Relaxed structures: P21/c Sr2B2O5(001) on P-43m Cu3VSe4(110)

1 cell of Sr2B2O5(001) on 1 of Cu3VSe4(110), with [010] along [001]; the film is strained by +4.0% and +1.6% in the plane and −1.4% along its normal. The learned potential PET-MAD placed the film on the substrate, for up to three pairs of terminations. DFT then relaxed up to 6 Å on each side of the interface, with the rest of the substrate held and the rest of the film rigid, and the same atoms of each slab alone.

The interface (16 B, 18 Cu, 40 O, 24 Se, 16 Sr and 6 V atoms), relaxed in r2SCAN+rVV10:
120
Lattice="5.5464 0 0 0 7.8438 0 0 0 60.48" pbc="T T F"
Se 4.11 0.018 7.005
Cu 3.091 2.006 7.466
Cu 5.542 0.001 8.913
Se 1.463 5.954 8.863
V 2.76 7.822 8.941
Se 1.378 1.976 8.989
Se 4.127 7.818 10.849
Cu 2.793 1.952 10.909
Se 4.128 3.928 10.943
Cu 2.732 5.874 10.878
Se 1.415 2.002 12.86
Cu 0 3.922 12.86
V 2.773 3.922 12.86
Se 1.415 5.842 12.86
Cu 2.773 1.961 14.821
Se 4.131 3.922 14.78
Cu 2.773 5.883 14.821
Se 4.131 0 14.861
Cu 0 0 16.782
V 2.773 0 16.782
Se 1.415 1.92 16.782
Se 1.415 5.923 16.782
Se 4.131 0 18.702
Cu 2.773 1.961 18.742
Cu 2.773 5.883 18.742
Se 4.131 3.922 18.783
Se 1.415 2.002 20.703
Cu 0 3.922 20.703
V 2.773 3.922 20.703
Se 1.415 5.842 20.703
Se 4.131 3.922 22.624
Se 4.131 0 22.705
Cu 2.773 1.961 22.664
Cu 2.773 5.883 22.664
Cu 0 0 24.625
V 2.773 0 24.625
Se 1.415 1.92 24.625
Se 1.415 5.923 24.625
Se 4.139 0.003 26.54
Se 4.142 3.91 26.548
Cu 2.763 1.952 26.588
Cu 2.801 5.88 26.565
Cu 0.066 3.912 28.433
V 2.819 3.913 28.492
Se 1.5 2.015 28.603
Se 1.476 5.855 28.568
Se 4.181 3.807 30.337
Cu 2.805 5.679 30.498
O 2.279 6.705 32.011
Sr 0.432 1.303 32.511
Sr 0.321 5.071 32.648
O 1.944 3.173 32.75
B 3.064 7.295 32.976
O 4.414 7.218 33.095
O 4.349 2.928 33.25
B 3.093 3.455 33.389
O 2.244 0.198 33.873
O 3.117 4.482 34.403
O 0.834 5.101 35.012
B 2.215 0.945 35.091
B 2.188 5.214 35.191
O 0.951 1.326 35.462
Sr 4.926 7.137 35.667
O 3.317 1.219 35.822
Sr 4.874 3.175 35.832
O 2.785 5.988 36.119
O 0.253 7.1 37.923
Sr 2.004 1.471 38.037
O 0.53 3.551 38.139
O 3.689 3.318 38.248
Sr 2.184 5.43 38.329
B 4.886 3.729 38.774
B 5.01 7.654 38.887
O 3.654 7.533 39.011
O 0.25 0.627 39.776
O 4.759 4.443 39.989
O 1.355 5.383 40.753
B 0 5.261 40.879
B 0.123 1.342 40.992
Sr 2.824 7.484 41.437
O 1.321 1.751 41.518
O 4.479 1.523 41.624
Sr 3.007 3.602 41.731
O 4.756 5.81 41.844
O 1.987 7.456 43.74
Sr 0.232 1.832 43.857
O 1.706 3.912 43.958
O 4.094 3.678 44.068
Sr 0.054 5.791 44.146
B 2.896 4.09 44.593
B 2.775 0.169 44.702
O 4.13 0.05 44.829
O 1.987 0.988 45.589
O 3.024 4.808 45.806
O 0.879 5.742 46.571
B 2.236 5.624 46.696
B 2.114 1.702 46.805
Sr 4.955 0 47.255
O 0.915 2.11 47.33
O 3.304 1.883 47.439
Sr 4.777 3.96 47.544
O 3.024 6.178 47.66
O 0.251 7.726 49.507
Sr 2.034 2.194 49.702
O 0.553 4.233 49.71
Sr 2.157 6.17 49.942
O 3.719 4.044 50.003
B 4.96 4.477 50.404
B 5.06 0.46 50.494
O 3.695 0.395 50.614
O 0.337 1.19 51.396
O 4.935 5.28 51.554
B 0.295 2.095 52.527
O 1.481 6.16 52.458
B 0.118 6.048 52.562
O 1.55 2.518 52.847
Sr 3.091 0.435 52.988
Sr 3.186 4.326 53.021
O 4.655 2.379 53.098
O 4.805 6.525 53.48

The strained slab of P21/c Sr2B2O5(001) alone (16 B, 40 O and 16 Sr atoms), relaxed in r2SCAN+rVV10:
72
Lattice="5.5464 0 0 0 7.8438 0 0 0 34.56" pbc="T T F"
O 2.045 6.773 6.587
O 1.886 3.082 6.971
Sr 0.417 1.139 7.07
Sr 0.323 5.027 7.083
O 4.329 2.944 7.228
B 2.905 7.248 7.509
B 3.07 3.363 7.552
O 4.27 7.137 7.612
O 2.172 0.16 8.522
O 3.107 4.252 8.692
O 0.915 5.049 9.458
B 2.28 4.99 9.584
B 2.19 0.971 9.666
O 0.945 1.408 10.053
Sr 4.923 7.122 10.134
O 3.325 1.219 10.368
Sr 4.807 3.253 10.37
O 3.014 5.579 10.566
O 0.25 7.12 12.414
Sr 2.001 1.491 12.527
O 0.527 3.571 12.629
O 3.686 3.338 12.738
Sr 2.18 5.45 12.819
B 4.883 3.749 13.264
B 5.006 7.674 13.377
O 3.65 7.553 13.501
O 0.246 0.647 14.267
O 4.756 4.463 14.48
O 1.352 5.404 15.244
B 5.543 5.281 15.369
B 0.12 1.362 15.482
Sr 2.82 7.504 15.927
O 1.318 1.771 16.008
O 4.476 1.543 16.114
Sr 3.003 3.622 16.221
O 4.753 5.83 16.334
O 1.983 7.476 18.23
Sr 0.228 1.852 18.348
O 1.702 3.932 18.449
O 4.09 3.698 18.559
Sr 0.05 5.811 18.636
B 2.893 4.11 19.083
B 2.771 0.189 19.193
O 4.127 0.069 19.32
O 1.984 1.008 20.08
O 3.02 4.828 20.297
O 0.876 5.761 21.061
B 2.232 5.644 21.187
B 2.11 1.722 21.296
Sr 4.952 0.02 21.746
O 0.911 2.13 21.82
O 3.3 1.902 21.929
Sr 4.774 3.98 22.034
O 3.021 6.198 22.15
O 0.247 7.746 23.998
Sr 2.03 2.214 24.193
O 0.549 4.253 24.2
Sr 2.153 6.19 24.433
O 3.716 4.064 24.493
B 4.956 4.497 24.894
B 5.057 0.48 24.984
O 3.692 0.415 25.104
O 0.334 1.21 25.886
O 4.931 5.3 26.044
O 1.478 6.18 26.948
B 0.291 2.115 27.018
B 0.114 6.068 27.053
O 1.547 2.538 27.337
Sr 3.087 0.455 27.478
Sr 3.183 4.346 27.512
O 4.652 2.399 27.589
O 4.802 6.545 27.97
